Relaxed crystal structures

LiCaN2 (P63/mmc), relaxed in PBE:
{"group": "P6_3/mmc", "cell": {"a": 3.481, "c": 8.838}, "sites": [["Ca", "2a", 0, 0, 0], ["Li", "2c", "1/3", "2/3", 0.25], ["N", "4f", "1/3", "2/3", 0.6714]]}

NaLiN2 (P63/mmc), relaxed in r2SCAN:
{"group": "P6_3/mmc", "cell": {"a": 3.316, "c": 9.294}, "sites": [["Na", "2a", 0, 0, 0], ["Li", "2c", "1/3", "2/3", 0.25], ["N", "4f", "1/3", "2/3", 0.682]]}

LiMgN2 (P63/mmc), relaxed in r2SCAN:
{"group": "P6_3/mmc", "cell": {"a": 3.206, "c": 7.937}, "sites": [["Mg", "2a", 0, 0, 0], ["Li", "2c", "1/3", "2/3", 0.25], ["N", "4f", "1/3", "2/3", 0.6612]]}
